Relaxed structures from a DFT study of these cases, among others:
- the reaction Al(NMe2)2* + F* + HNMe2(g) → Al(NMe2)3* + HF(g) at a top Al atom (originally bonded to 5 F) on α-AlF3(01-12) at its fivefold site
- the reaction Al(NMe2)3* → Al vacancy + Al(NMe2)3(g) at a top Al atom (originally bonded to 5 F) on α-AlF3(01-12) at its fivefold site
- the reaction Al* + 3 F* → Al vacancy + AlF3(g) at a top Al atom (originally bonded to 5 F) on α-AlF3(01-12) at its fivefold site
- the reaction Al* + 3 F* + 3 HNMe2(g) → Al vacancy + Al(NMe2)3(g) + 3 HF(g) at a top Al atom (originally bonded to 5 F) on α-AlF3(01-12) at its fivefold site
- the vacancy left by removing a top Al atom (originally bonded to 5 F) and 3 F on α-AlF3(01-12) at its fivefold site
- the etch reaction AlF3(s) + 3 HNMe2(g) → Al(NMe2)3(g) + 3 HF(g) of bulk AlF3 (R-3c)
- gaseous Al(NMe2)3
- the reaction Al(NMe2)2* + F* + Ga(NMe2)3(g) → Al(NMe2)3* + GaF(NMe2)2(g) at a top Al atom (originally bonded to 5 F) on α-AlF3(01-12) at its fivefold site

They can include metastable forms and reference structures, such as a clean host or a free molecule. Learned potentials proposed many of the starting structures, and made any amorphous part.

A slab (Al48C6F141H18N3), relaxed in r2SCAN+rVV10 with the first 56 atoms held:
216
Lattice="13.872 0 0 0.5614 13.8607 0 0 0 30" pbc="T T F"
F 6.68 0.451 6
F 13.616 0.451 6.001
F 3.353 3.916 6
F 10.285 3.914 6.001
F 6.958 7.379 6.001
F 13.898 7.383 6
F 3.633 10.847 6
F 10.57 10.849 6
F 1.965 0.369 7.363
F 8.901 0.369 7.363
F 3.991 1.794 7.396
F 10.927 1.794 7.397
F 5.574 3.834 7.363
F 12.509 3.834 7.362
F 0.663 5.26 7.395
F 7.6 5.259 7.396
F 2.246 7.3 7.363
F 9.181 7.299 7.362
F 4.272 8.725 7.396
F 11.207 8.725 7.395
F 5.854 10.765 7.363
F 12.791 10.765 7.363
F 0.944 12.19 7.396
F 7.88 12.19 7.396
Al 0.153 0.141 7.579
Al 7.089 0.141 7.579
Al 3.762 3.606 7.579
Al 10.697 3.606 7.58
Al 0.434 7.072 7.579
Al 7.37 7.071 7.579
Al 4.042 10.536 7.579
Al 10.978 10.537 7.579
Al 3.605 0.18 7.966
Al 10.541 0.18 7.967
Al 0.277 3.646 7.966
Al 7.214 3.645 7.967
Al 3.886 7.111 7.966
Al 10.822 7.111 7.965
Al 0.559 10.576 7.966
Al 7.494 10.576 7.966
F 6.93 1.913 8.076
F 13.866 1.913 8.076
F 2.002 3.298 8.083
F 8.938 3.297 8.086
F 3.603 5.378 8.076
F 10.539 5.378 8.075
F 5.611 6.763 8.085
F 12.546 6.763 8.082
F 7.211 8.843 8.075
F 14.147 8.843 8.077
F 2.283 10.227 8.084
F 9.219 10.228 8.083
F 3.883 12.308 8.076
F 10.819 12.308 8.077
F 5.891 13.693 8.084
F 12.827 13.693 8.084
F 4.124 3.346 9.431
F 0.83 6.802 9.413
F 7.75 6.809 9.415
F 4.425 10.267 9.424
F 11.359 10.259 9.429
F 1.104 13.732 9.416
F 11.056 3.357 9.456
F 8.002 13.759 9.469
F 3.317 0.611 9.619
F 10.234 0.578 9.616
F 6.869 4.032 9.619
F 13.835 4.103 9.596
F 3.577 7.533 9.619
F 10.492 7.588 9.593
F 7.189 10.972 9.623
F 14.114 11.004 9.615
F 9.036 4.063 10.812
F 11.252 5.515 10.779
F 12.401 0.581 10.866
F 0.672 2.025 10.881
F 2.105 4.061 10.89
F 4.26 5.484 10.911
F 5.74 7.537 10.886
F 12.692 7.556 10.85
F 7.888 8.934 10.916
F 0.967 8.954 10.866
F 2.416 10.997 10.873
F 9.356 10.963 10.911
F 4.564 12.412 10.888
F 11.503 12.382 10.892
F 5.47 0.603 10.964
F 7.59 2.002 11.008
Al 0.27 0.28 11.123
Al 3.871 3.742 11.145
Al 0.562 7.216 11.113
Al 7.499 7.191 11.127
Al 4.169 10.675 11.136
Al 11.108 10.659 11.146
Al 7.226 0.256 11.244
Al 0.37 3.758 11.304
Al 10.78 3.776 11.268
Al 10.967 7.181 11.282
Al 0.703 10.681 11.339
Al 3.752 0.286 11.351
Al 10.683 0.283 11.356
Al 7.371 3.749 11.357
Al 4.03 7.218 11.352
Al 7.636 10.664 11.363
F 3.48 2.05 11.625
F 10.415 2.019 11.618
F 5.585 3.437 11.628
F 12.544 3.42 11.591
F 7.081 5.515 11.585
F 14.043 5.527 11.614
F 2.273 6.899 11.62
F 9.222 6.879 11.592
F 10.739 8.949 11.632
F 3.772 8.978 11.62
F 5.878 10.334 11.627
F 12.828 10.34 11.625
F 7.37 12.398 11.616
F 14.333 12.436 11.618
F 2.552 13.821 11.595
F 9.511 13.759 11.607
F 10.511 4.363 12.839
F 13.837 0.741 12.86
F 3.461 4.204 12.891
F 7.198 7.611 12.879
F 14.137 7.702 12.856
F 3.841 11.14 12.873
F 10.793 11.063 12.928
F 7.006 0.55 13.011
F 11.425 6.959 13.028
F 11.645 13.729 13.048
F 4.112 0.025 13.072
F 0.703 3.506 13.085
F 7.838 3.622 13.075
F 4.413 6.95 13.083
F 1.09 10.395 13.068
F 8.035 10.419 13.105
F 11.497 2.05 14.145
F 5.711 4.31 14.098
F 2.131 0.647 14.338
F 9.4 7.663 14.274
F 1.003 5.621 14.371
F 4.575 9.092 14.416
F 12.938 11.031 14.411
F 5.999 11.057 14.4
F 1.264 12.527 14.389
Al 0.4 0.41 14.484
F 9.12 0.719 14.483
F 4.262 2.218 14.474
Al 4.051 3.952 14.494
Al 7.657 7.332 14.511
Al 0.696 7.365 14.485
F 2.43 7.59 14.456
Al 4.26 10.826 14.516
F 8.017 5.622 14.641
Al 11.195 10.927 14.59
F 8.168 12.527 14.612
Al 11.142 7.36 14.721
Al 7.331 0.448 14.819
Al 10.934 0.598 14.791
F 6.867 2.178 14.781
Al 0.704 3.837 14.823
Al 7.378 3.891 14.839
F 11.457 9.118 14.786
Al 3.866 0.408 14.883
Al 4.219 7.354 14.915
Al 0.848 10.801 14.888
Al 7.746 10.797 14.924
F 12.918 7.042 15.029
F 5.588 0.045 15.076
F 0.371 2.077 15.112
F 6.012 7.027 15.076
F 0.53 8.995 15.128
F 7.532 8.964 15.11
F 2.637 10.464 15.102
F 4.087 12.455 15.133
F 12.716 0.056 15.169
F 2.407 3.642 15.208
F 3.889 5.561 15.171
F 9.58 10.575 15.197
F 11.134 12.565 15.213
F 8.91 3.233 15.612
F 13.582 4.35 16.031
H 11.387 3.226 16.149
F 10.681 6.561 16.088
F 6.662 4.221 16.342
F 3.472 0.811 16.462
F 3.942 7.771 16.505
F 7.329 10.964 16.537
F 0.529 11.215 16.475
N 10.742 1.24 16.649
H 12.663 2.16 16.729
N 7.668 0.718 16.759
C 11.622 2.439 16.86
H 9.401 12.803 16.896
Al 9.03 2.061 16.97
H 6.093 2.137 17.074
H 5.663 0.454 17.446
C 6.453 1.201 17.493
H 9.382 4.826 17.501
C 8.657 13.344 17.473
H 7.805 12.684 17.611
H 11.253 13.174 17.592
H 12.248 0.133 17.652
C 11.167 0.281 17.705
H 11.49 2.814 17.878
H 6.699 1.38 18.541
N 8.963 3 18.478
C 9.139 4.441 18.492
H 9.072 13.577 18.459
H 10.934 0.679 18.698
H 8.228 4.954 18.834
H 9.959 4.736 19.164
H 8.625 1.408 19.822
C 8.725 2.496 19.811
H 7.805 2.912 20.252
H 9.55 2.752 20.494

A slab (Al48C6F141H18N3), relaxed in r2SCAN+rVV10 with the first 56 atoms held:
216
Lattice="13.872 0 0 0.5614 13.8607 0 0 0 30" pbc="T T F"
F 6.68 0.451 6
F 13.616 0.451 6.001
F 3.353 3.916 6
F 10.285 3.914 6.001
F 6.958 7.379 6.001
F 13.898 7.383 6
F 3.633 10.847 6
F 10.57 10.849 6
F 1.965 0.369 7.363
F 8.901 0.369 7.363
F 3.991 1.794 7.396
F 10.927 1.794 7.397
F 5.574 3.834 7.363
F 12.509 3.834 7.362
F 0.663 5.26 7.395
F 7.6 5.259 7.396
F 2.246 7.3 7.363
F 9.181 7.299 7.362
F 4.272 8.725 7.396
F 11.207 8.725 7.395
F 5.854 10.765 7.363
F 12.791 10.765 7.363
F 0.944 12.19 7.396
F 7.88 12.19 7.396
Al 0.153 0.141 7.579
Al 7.089 0.141 7.579
Al 3.762 3.606 7.579
Al 10.697 3.606 7.58
Al 0.434 7.072 7.579
Al 7.37 7.071 7.579
Al 4.042 10.536 7.579
Al 10.978 10.537 7.579
Al 3.605 0.18 7.966
Al 10.541 0.18 7.967
Al 0.277 3.646 7.966
Al 7.214 3.645 7.967
Al 3.886 7.111 7.966
Al 10.822 7.111 7.965
Al 0.559 10.576 7.966
Al 7.494 10.576 7.966
F 6.93 1.913 8.076
F 13.866 1.913 8.076
F 2.002 3.298 8.083
F 8.938 3.297 8.086
F 3.603 5.378 8.076
F 10.539 5.378 8.075
F 5.611 6.763 8.085
F 12.546 6.763 8.082
F 7.211 8.843 8.075
F 14.147 8.843 8.077
F 2.283 10.227 8.084
F 9.219 10.228 8.083
F 3.883 12.308 8.076
F 10.819 12.308 8.077
F 5.891 13.693 8.084
F 12.827 13.693 8.084
F 0.827 6.808 9.417
F 7.752 6.813 9.415
F 4.421 10.266 9.421
F 11.357 10.262 9.431
F 1.099 13.738 9.418
F 4.102 3.367 9.455
F 11.067 3.359 9.456
F 8.008 13.748 9.455
F 3.306 0.612 9.612
F 10.23 0.583 9.613
F 6.877 4.034 9.61
F 13.856 4.095 9.608
F 3.581 7.519 9.622
F 10.49 7.59 9.593
F 7.185 10.952 9.624
F 14.108 11.005 9.616
F 9.045 4.057 10.798
F 11.257 5.52 10.776
F 5.47 0.594 10.939
F 12.396 0.588 10.863
F 0.677 2.031 10.903
F 2.112 4.074 10.945
F 5.744 7.535 10.889
F 12.686 7.563 10.851
F 0.96 8.963 10.877
F 2.405 11.005 10.876
F 9.348 10.955 10.911
F 4.559 12.409 10.865
F 11.5 12.387 10.899
F 7.615 1.985 10.997
F 4.272 5.481 10.969
F 7.88 8.922 10.953
Al 0.267 0.288 11.126
Al 0.558 7.222 11.117
Al 7.496 7.174 11.131
Al 4.161 10.68 11.13
Al 11.102 10.662 11.147
Al 7.223 0.242 11.219
Al 3.875 3.736 11.206
Al 3.747 0.282 11.334
Al 10.679 0.292 11.349
Al 7.381 3.732 11.332
Al 0.382 3.766 11.332
Al 10.79 3.784 11.265
Al 10.965 7.185 11.283
Al 0.694 10.69 11.345
Al 4.029 7.222 11.357
Al 7.627 10.654 11.364
F 3.472 2.032 11.623
F 10.415 2.028 11.614
F 5.608 3.372 11.577
F 12.551 3.428 11.608
F 7.093 5.494 11.564
F 14.036 5.536 11.623
F 2.269 6.908 11.623
F 9.221 6.877 11.594
F 3.761 8.988 11.603
F 10.733 8.953 11.635
F 5.869 10.335 11.632
F 12.819 10.348 11.633
F 7.365 12.387 11.598
F 14.319 12.445 11.621
F 2.544 13.812 11.589
F 9.51 13.752 11.598
F 10.505 4.383 12.832
F 13.814 0.753 12.865
F 7.189 7.539 12.909
F 14.115 7.707 12.856
F 10.778 11.077 12.93
F 3.83 11.155 12.867
F 6.998 0.51 12.983
F 3.505 4.148 12.966
F 11.404 6.967 13.036
F 4.677 13.851 13.043
F 0.722 3.533 13.127
F 7.889 3.618 13.063
F 4.431 7.03 13.08
F 1.066 10.42 13.085
F 8.026 10.421 13.112
F 11.626 13.768 13.052
F 5.76 4.504 13.739
F 11.421 2.115 14.153
F 2.122 0.645 14.282
F 9.354 7.507 14.326
F 4.291 2.201 14.356
F 1.065 5.652 14.415
F 2.413 7.68 14.38
F 4.566 9.144 14.44
F 12.91 11.028 14.444
F 5.992 11.088 14.403
F 1.21 12.555 14.433
Al 0.39 0.443 14.488
F 9.081 0.772 14.482
Al 0.694 7.382 14.481
Al 4.243 10.872 14.515
Al 4.24 3.973 14.605
Al 7.602 7.314 14.556
Al 11.171 10.94 14.591
F 8.182 12.523 14.602
F 6.799 2.148 14.661
Al 7.148 3.87 14.702
Al 11.138 7.341 14.738
Al 7.302 0.425 14.785
Al 3.859 0.453 14.828
Al 10.892 0.647 14.778
F 11.401 9.106 14.758
Al 0.837 3.856 14.868
F 7.81 5.571 14.869
Al 4.164 7.412 14.898
Al 0.828 10.812 14.91
Al 7.732 10.803 14.922
F 5.571 0.021 15.047
F 12.918 7.032 15.016
F 0.423 2.091 15.146
F 3.879 5.642 15.085
F 5.959 7.111 15.145
F 0.506 9.004 15.144
F 7.559 8.967 15.108
F 2.618 10.501 15.106
F 4.064 12.493 15.132
F 12.676 0.141 15.166
F 9.57 10.591 15.22
F 11.109 12.598 15.195
F 2.524 3.652 15.283
F 8.468 3.358 15.849
F 5.625 3.907 15.882
H 11.171 3.348 16.148
F 13.7 4.342 16.082
F 10.728 6.601 16.157
F 3.469 0.881 16.403
F 3.834 7.805 16.49
F 7.317 10.979 16.537
F 0.506 11.213 16.501
H 12.538 2.343 16.598
N 7.605 0.705 16.725
N 10.661 1.321 16.659
C 11.501 2.562 16.825
H 9.467 12.884 16.888
H 5.894 1.967 17.003
Al 8.926 2.059 17.044
H 5.651 0.285 17.465
C 6.367 1.105 17.464
H 11.356 13.211 17.497
C 8.688 13.38 17.461
H 12.283 0.285 17.553
H 7.889 12.661 17.624
C 11.198 0.344 17.654
H 11.444 2.92 17.855
H 7.087 4.002 17.883
H 9.089 13.676 18.439
H 6.622 1.354 18.497
N 8.766 2.92 18.599
H 10.978 0.647 18.678
C 7.746 3.946 18.751
H 8.193 4.941 18.894
H 7.106 3.748 19.624
H 10.329 2.079 19.745
C 9.562 2.849 19.804
H 10.071 3.803 20.012
H 8.939 2.621 20.682

A slab (Al48C6F141H18N3), relaxed in r2SCAN+rVV10 with the first 56 atoms held:
216
Lattice="13.872 0 0 0.5614 13.8607 0 0 0 30" pbc="T T F"
F 6.68 0.451 6
F 13.616 0.451 6.001
F 3.353 3.916 6
F 10.285 3.914 6.001
F 6.958 7.379 6.001
F 13.898 7.383 6
F 3.633 10.847 6
F 10.57 10.849 6
F 1.965 0.369 7.363
F 8.901 0.369 7.363
F 3.991 1.794 7.396
F 10.927 1.794 7.397
F 5.574 3.834 7.363
F 12.509 3.834 7.362
F 0.663 5.26 7.395
F 7.6 5.259 7.396
F 2.246 7.3 7.363
F 9.181 7.299 7.362
F 4.272 8.725 7.396
F 11.207 8.725 7.395
F 5.854 10.765 7.363
F 12.791 10.765 7.363
F 0.944 12.19 7.396
F 7.88 12.19 7.396
Al 0.153 0.141 7.579
Al 7.089 0.141 7.579
Al 3.762 3.606 7.579
Al 10.697 3.606 7.58
Al 0.434 7.072 7.579
Al 7.37 7.071 7.579
Al 4.042 10.536 7.579
Al 10.978 10.537 7.579
Al 3.605 0.18 7.966
Al 10.541 0.18 7.967
Al 0.277 3.646 7.966
Al 7.214 3.645 7.967
Al 3.886 7.111 7.966
Al 10.822 7.111 7.965
Al 0.559 10.576 7.966
Al 7.494 10.576 7.966
F 6.93 1.913 8.076
F 13.866 1.913 8.076
F 2.002 3.298 8.083
F 8.938 3.297 8.086
F 3.603 5.378 8.076
F 10.539 5.378 8.075
F 5.611 6.763 8.085
F 12.546 6.763 8.082
F 7.211 8.843 8.075
F 14.147 8.843 8.077
F 2.283 10.227 8.084
F 9.219 10.228 8.083
F 3.883 12.308 8.076
F 10.819 12.308 8.077
F 5.891 13.693 8.084
F 12.827 13.693 8.084
F 11.068 3.346 9.441
F 0.823 6.8 9.417
F 7.748 6.807 9.413
F 4.422 10.266 9.413
F 1.104 13.735 9.411
F 4.101 3.365 9.452
F 11.328 10.311 9.503
F 8.021 13.755 9.459
F 3.3 0.615 9.61
F 10.214 0.573 9.61
F 6.876 4.035 9.609
F 13.844 4.095 9.605
F 3.573 7.515 9.619
F 10.486 7.588 9.591
F 7.218 10.966 9.626
F 14.118 11.004 9.617
F 12.397 0.597 10.842
F 9.041 4.071 10.805
F 11.239 5.502 10.757
F 12.682 7.54 10.847
F 5.471 0.604 10.919
F 0.681 2.032 10.888
F 2.107 4.072 10.932
F 5.737 7.534 10.878
F 7.884 8.922 10.929
F 0.969 8.951 10.872
F 2.41 11.012 10.861
F 4.562 12.414 10.853
F 7.618 1.994 11
F 4.266 5.475 10.969
F 9.364 10.967 11.015
F 11.508 12.409 11.045
Al 0.275 0.283 11.112
Al 0.555 7.22 11.12
Al 7.489 7.183 11.127
Al 4.159 10.68 11.123
Al 7.217 0.246 11.218
Al 3.868 3.734 11.201
Al 10.791 3.79 11.214
Al 3.753 0.28 11.33
Al 10.674 0.31 11.317
Al 7.368 3.74 11.332
Al 0.386 3.765 11.324
Al 10.958 7.179 11.275
Al 11.111 10.653 11.293
Al 4.021 7.223 11.352
Al 0.705 10.682 11.352
Al 7.628 10.654 11.372
F 3.469 2.029 11.618
F 10.412 2.047 11.585
F 5.6 3.367 11.572
F 12.552 3.408 11.598
F 7.08 5.497 11.565
F 14.031 5.525 11.624
F 2.263 6.895 11.619
F 9.21 6.86 11.585
F 3.754 8.988 11.596
F 5.863 10.334 11.6
F 12.849 10.323 11.636
F 7.365 12.397 11.597
F 14.323 12.452 11.619
F 2.548 13.814 11.592
F 9.517 13.785 11.629
F 10.737 8.916 11.671
F 13.821 0.79 12.845
F 10.539 4.274 12.833
F 7.179 7.557 12.899
F 14.1 7.685 12.862
F 3.844 11.164 12.855
F 6.962 0.531 12.974
F 3.466 4.134 12.961
F 11.376 6.801 12.989
F 4.702 13.853 13.037
F 11.138 0.209 13.07
F 0.702 3.533 13.137
F 7.866 3.625 13.072
F 4.423 7.021 13.069
F 1.118 10.403 13.07
F 7.949 10.388 13.101
F 10.884 10.996 13.081
F 5.714 4.502 13.716
F 2.144 0.666 14.266
F 4.311 2.199 14.334
F 2.397 7.677 14.342
F 9.086 0.755 14.352
F 9.315 7.495 14.38
F 4.561 9.138 14.425
F 12.978 11.016 14.391
F 5.98 11.099 14.416
F 1.208 12.573 14.386
Al 0.421 0.428 14.456
H 10.387 3.044 14.522
F 1.081 5.64 14.459
Al 0.678 7.385 14.495
F 11.416 8.899 14.522
Al 4.241 10.872 14.508
Al 4.209 3.967 14.597
Al 7.561 7.336 14.556
F 8.193 12.522 14.565
F 6.843 2.145 14.692
Al 7.079 3.897 14.698
Al 11.123 7.197 14.68
Al 10.786 0.343 14.796
Al 3.879 0.449 14.826
Al 7.309 0.402 14.763
F 7.756 5.584 14.824
Al 0.857 3.862 14.878
Al 4.134 7.413 14.883
Al 11.257 10.703 14.894
Al 0.813 10.804 14.915
Al 7.741 10.789 14.919
F 12.615 0.213 15.036
H 12.079 2.775 14.973
F 12.922 6.965 15.021
F 5.593 0.029 15.076
F 0.415 2.067 15.136
F 3.839 5.633 15.068
F 5.916 7.086 15.134
F 7.458 8.964 15.14
F 2.624 10.498 15.08
F 9.485 10.463 15.099
F 4.059 12.507 15.116
F 11.05 12.554 15.135
F 0.508 8.992 15.173
F 2.526 3.613 15.302
C 11.067 2.894 15.36
F 8.366 3.489 15.903
F 5.593 3.9 15.87
F 10.723 6.155 15.902
H 11.067 3.798 15.975
F 13.666 4.269 16.076
N 10.683 1.678 16.165
F 3.503 0.907 16.395
F 3.784 7.792 16.473
F 11.595 10.472 16.516
F 7.32 11.062 16.525
F 0.638 11.307 16.492
N 7.766 0.689 16.69
H 12.675 1.597 16.936
Al 8.96 2.158 16.933
H 9.941 13.139 16.935
H 5.963 1.798 17.032
C 11.652 1.537 17.297
H 8.36 12.531 17.396
C 8.998 13.414 17.402
H 5.894 0.106 17.532
C 6.531 0.989 17.486
H 11.506 0.579 17.797
H 8.369 4.809 17.91
H 11.499 2.346 18.011
H 9.191 13.686 18.444
H 6.806 1.281 18.503
N 9.055 2.912 18.538
C 8.625 4.272 18.824
H 9.423 4.839 19.321
H 7.747 4.288 19.485
H 9.818 1.231 19.571
C 9.448 2.24 19.762
H 10.251 2.787 20.277
H 8.611 2.156 20.47

A slab (Al48C6F141H18N3), relaxed in r2SCAN+rVV10 with the first 56 atoms held:
216
Lattice="13.872 0 0 0.5614 13.8607 0 0 0 30" pbc="T T F"
F 6.68 0.451 6
F 13.616 0.451 6.001
F 3.353 3.916 6
F 10.285 3.914 6.001
F 6.958 7.379 6.001
F 13.898 7.383 6
F 3.633 10.847 6
F 10.57 10.849 6
F 1.965 0.369 7.363
F 8.901 0.369 7.363
F 3.991 1.794 7.396
F 10.927 1.794 7.397
F 5.574 3.834 7.363
F 12.509 3.834 7.362
F 0.663 5.26 7.395
F 7.6 5.259 7.396
F 2.246 7.3 7.363
F 9.181 7.299 7.362
F 4.272 8.725 7.396
F 11.207 8.725 7.395
F 5.854 10.765 7.363
F 12.791 10.765 7.363
F 0.944 12.19 7.396
F 7.88 12.19 7.396
Al 0.153 0.141 7.579
Al 7.089 0.141 7.579
Al 3.762 3.606 7.579
Al 10.697 3.606 7.58
Al 0.434 7.072 7.579
Al 7.37 7.071 7.579
Al 4.042 10.536 7.579
Al 10.978 10.537 7.579
Al 3.605 0.18 7.966
Al 10.541 0.18 7.967
Al 0.277 3.646 7.966
Al 7.214 3.645 7.967
Al 3.886 7.111 7.966
Al 10.822 7.111 7.965
Al 0.559 10.576 7.966
Al 7.494 10.576 7.966
F 6.93 1.913 8.076
F 13.866 1.913 8.076
F 2.002 3.298 8.083
F 8.938 3.297 8.086
F 3.603 5.378 8.076
F 10.539 5.378 8.075
F 5.611 6.763 8.085
F 12.546 6.763 8.082
F 7.211 8.843 8.075
F 14.147 8.843 8.077
F 2.283 10.227 8.084
F 9.219 10.228 8.083
F 3.883 12.308 8.076
F 10.819 12.308 8.077
F 5.891 13.693 8.084
F 12.827 13.693 8.084
F 11.059 3.355 9.45
F 0.811 6.799 9.415
F 7.733 6.821 9.443
F 4.422 10.265 9.415
F 11.364 10.277 9.424
F 1.095 13.726 9.42
F 8.045 13.722 9.413
F 4.097 3.368 9.502
F 3.302 0.599 9.619
F 10.221 0.584 9.611
F 6.857 4.076 9.598
F 13.886 4.092 9.609
F 3.578 7.51 9.62
F 10.51 7.561 9.61
F 7.178 11.011 9.609
F 14.111 11.007 9.613
F 7.625 2.009 10.839
F 9.051 4.085 10.799
F 5.476 0.596 10.87
F 12.399 0.576 10.903
F 0.686 2.009 10.884
F 11.233 5.5 10.854
F 5.734 7.533 10.902
F 12.671 7.544 10.871
F 0.945 8.945 10.867
F 7.879 8.957 10.881
F 2.408 10.998 10.86
F 9.356 10.998 10.881
F 4.567 12.402 10.864
F 11.503 12.418 10.926
F 4.263 5.464 10.982
Al 0.293 0.269 11.127
Al 7.223 0.281 11.118
F 2.127 4.046 11.058
Al 0.543 7.202 11.122
Al 4.16 10.668 11.128
Al 11.102 10.664 11.133
Al 10.789 3.776 11.248
Al 7.484 7.215 11.188
Al 10.674 0.299 11.328
Al 0.384 3.745 11.329
Al 3.902 3.726 11.292
Al 7.379 3.756 11.291
Al 10.953 7.19 11.34
Al 0.704 10.667 11.337
Al 7.626 10.679 11.33
Al 3.768 0.264 11.353
Al 4.019 7.208 11.356
F 10.407 2.014 11.603
F 5.651 3.395 11.648
F 12.542 3.381 11.555
F 7.095 5.503 11.61
F 14.022 5.508 11.62
F 2.253 6.894 11.604
F 9.208 6.894 11.607
F 3.756 8.981 11.593
F 10.725 8.975 11.636
F 5.872 10.358 11.609
F 12.822 10.352 11.612
F 7.387 12.448 11.599
F 14.333 12.429 11.627
F 2.567 13.794 11.607
F 9.497 13.797 11.627
F 3.511 2.003 11.655
F 13.863 0.731 12.862
F 6.955 0.768 12.861
F 10.521 4.153 12.888
F 7.216 7.702 12.925
F 14.101 7.661 12.86
F 3.832 11.141 12.864
F 10.819 11.145 12.888
F 7.881 3.435 12.997
F 8.015 10.426 13.038
F 11.035 0.083 13.133
F 0.606 3.474 13.113
F 3.672 4.089 13.065
F 11.351 6.924 13.066
F 4.399 6.99 13.059
F 1.104 10.363 13.061
F 4.766 13.807 13.06
F 7.901 5.65 14.155
F 2.169 0.626 14.32
F 9.383 7.712 14.348
F 12.957 11.012 14.345
F 8.164 12.564 14.318
F 4.313 2.087 14.368
F 5.855 4.206 14.432
F 2.372 7.615 14.368
F 4.562 9.101 14.396
F 6.003 11.089 14.41
F 1.304 12.486 14.405
Al 0.458 0.356 14.477
Al 7.332 0.437 14.504
F 0.992 5.576 14.497
Al 0.656 7.314 14.488
Al 11.228 10.717 14.502
Al 4.26 10.818 14.506
F 9.116 0.548 14.639
Al 7.622 7.371 14.643
F 11.548 9.018 14.551
Al 7.558 3.971 14.666
Al 0.634 3.78 14.847
Al 7.759 10.826 14.842
Al 10.883 0.135 14.919
Al 3.924 0.411 14.89
Al 4.097 3.83 14.88
Al 11.068 7.235 14.859
Al 4.151 7.334 14.879
Al 0.852 10.744 14.882
F 7.278 2.136 15.004
F 12.883 6.931 15.011
F 9.571 10.477 14.989
F 13.24 13.82 14.966
F 0.277 1.976 15.136
F 3.781 5.595 15.054
F 5.928 7.021 15.051
F 0.481 8.95 15.136
F 7.411 9.08 15.096
F 2.637 10.459 15.113
F 4.138 12.456 15.114
F 5.746 0.126 15.156
F 2.292 3.517 15.201
F 10.493 5.563 15.293
F 11.124 12.315 15.29
H 10.13 3.133 15.696
F 13.25 4.201 15.835
F 10.949 1.004 16.314
N 8.422 4.214 16.339
F 8.105 6.911 16.334
F 7.608 11.293 16.44
F 3.52 0.73 16.471
C 9.434 3.147 16.535
F 4.523 3.575 16.477
F 3.828 7.801 16.452
F 0.475 11.171 16.451
H 8.967 2.172 16.644
N 10.767 7.471 16.743
H 9.312 9.02 16.814
Al 9.488 5.886 16.852
H 6.795 3.107 17.215
H 10.96 9.531 17.248
H 12.364 6.151 17.264
C 10.227 8.712 17.309
H 10.007 3.315 17.45
C 7.359 4.028 17.379
H 6.651 4.857 17.354
H 12.744 7.877 17.437
C 11.959 7.121 17.555
H 7.825 3.989 18.362
H 10.006 8.572 18.372
N 9.563 5.642 18.644
H 11.68 7.076 18.609
H 11.286 4.436 18.805
H 7.887 6.897 18.924
C 10.465 4.821 19.416
C 8.571 6.265 19.497
H 9.961 3.952 19.874
H 7.953 5.526 20.035
H 10.92 5.389 20.243
H 9.041 6.901 20.264
